Relaxed surfaces of N9Ti18Sn7Al5 (Cm)

Miller indices refer to the conventional cell with roughly a = 5.3 Å, b = 9.1 Å, c = 23.5 Å, beta = 94.3°. A slab's termination, or an adsorbate's site, needn't be the most stable one. Unless it was free, the lattice is the bulk crystal's, which may come from another functional.

A (001) slab (5 Al, 9 N, 7 Sn and 18 Ti atoms), relaxed in RPBE with the first 27 atoms held:
39
Lattice="5.3345 0 0 2.6673 4.6244 0 0 0 35.5441" pbc="T T F"
N 3.557 0 10.98
N 6.217 1.54 10.98
N 3.55 3.084 10.98
Ti 1.793 0 12.128
Ti 4.435 1.556 12.123
Ti 7.102 3.069 12.123
Sn 5.329 0 14.412
Al 2.663 1.543 14.412
Al 5.33 3.082 14.412
Ti 1.793 0 16.698
Ti 4.435 1.557 16.694
Ti 7.102 3.068 16.694
N 3.552 0 17.849
N 6.219 1.536 17.849
N 3.552 3.088 17.849
Ti 5.311 0 19.001
Ti 2.669 1.557 19.006
Ti 5.336 3.068 19.006
Sn 1.774 0 21.286
Al 4.441 1.541 21.287
Al 7.108 3.083 21.287
Ti 5.311 0 23.566
Ti 2.669 1.556 23.573
Ti 5.337 3.069 23.573
N 3.549 0 24.717
N 6.22 1.539 24.715
N 3.553 3.086 24.715
Sn 1.776 0 7.311
Sn 4.443 1.541 7.302
Sn 7.111 3.083 7.302
Ti 5.332 0 9.864
Ti 2.663 1.54 9.857
Ti 5.33 3.084 9.857
Ti 1.768 0 25.848
Ti 4.443 1.538 25.854
Ti 7.11 3.087 25.854
Al 5.332 0 27.999
Sn 2.665 1.541 28.45
Sn 5.332 3.083 28.45

A (001) slab with O added as an adsorbate (5 Al, 9 N, 1 O, 7 Sn and 18 Ti atoms), relaxed in RPBE with the first 33 atoms held:
40
Lattice="5.3345 0 0 2.6673 4.6244 0 0 0 35.5441" pbc="T T F"
Sn 1.776 0 6.061
Sn 4.443 1.541 6.052
Sn 7.111 3.083 6.052
Ti 5.332 0 8.614
Ti 2.663 1.54 8.607
Ti 5.33 3.084 8.607
N 3.557 0 9.73
N 6.217 1.54 9.73
N 3.55 3.084 9.73
Ti 1.793 0 10.878
Ti 4.435 1.556 10.873
Ti 7.102 3.069 10.873
Sn 5.329 0 13.162
Al 2.663 1.543 13.162
Al 5.33 3.082 13.162
Ti 1.793 0 15.448
Ti 4.435 1.557 15.444
Ti 7.102 3.068 15.444
N 3.552 0 16.599
N 6.219 1.536 16.599
N 3.552 3.088 16.599
Ti 5.311 0 17.751
Ti 2.669 1.557 17.756
Ti 5.336 3.068 17.756
Sn 1.774 0 20.036
Al 4.441 1.541 20.037
Al 7.108 3.083 20.037
Ti 5.311 0 22.316
Ti 2.669 1.556 22.323
Ti 5.337 3.069 22.323
N 3.549 0 23.467
N 6.22 1.539 23.465
N 3.553 3.086 23.465
Ti 1.764 0 24.618
Ti 4.442 1.539 24.588
Ti 7.109 3.086 24.587
Al 7.992 4.621 26.876
Sn 2.609 1.545 27.101
Sn 5.277 3.077 27.101
O 3.979 0 28.054

A (001) slab with O added as an adsorbate (5 Al, 9 N, 1 O, 7 Sn and 18 Ti atoms), relaxed in RPBE with the first 33 atoms held:
40
Lattice="5.3345 0 0 2.6673 4.6244 0 0 0 35.5441" pbc="T T F"
Sn 1.776 0 6.061
Sn 4.443 1.541 6.052
Sn 7.111 3.083 6.052
Ti 5.332 0 8.614
Ti 2.663 1.54 8.607
Ti 5.33 3.084 8.607
N 3.557 0 9.73
N 6.217 1.54 9.73
N 3.55 3.084 9.73
Ti 1.793 0 10.878
Ti 4.435 1.556 10.873
Ti 7.102 3.069 10.873
Sn 5.329 0 13.162
Al 2.663 1.543 13.162
Al 5.33 3.082 13.162
Ti 1.793 0 15.448
Ti 4.435 1.557 15.444
Ti 7.102 3.068 15.444
N 3.552 0 16.599
N 6.219 1.536 16.599
N 3.552 3.088 16.599
Ti 5.311 0 17.751
Ti 2.669 1.557 17.756
Ti 5.336 3.068 17.756
Sn 1.774 0 20.036
Al 4.441 1.541 20.037
Al 7.108 3.083 20.037
Ti 5.311 0 22.316
Ti 2.669 1.556 22.323
Ti 5.337 3.069 22.323
N 3.549 0 23.467
N 6.22 1.539 23.465
N 3.553 3.086 23.465
Ti 1.764 0.003 24.58
Ti 4.452 1.547 24.591
Ti 1.778 3.077 24.608
Al 5.152 0.008 26.849
Sn 2.663 1.636 26.973
Sn 5.249 3.158 27.526
O 1.129 0.293 27.998
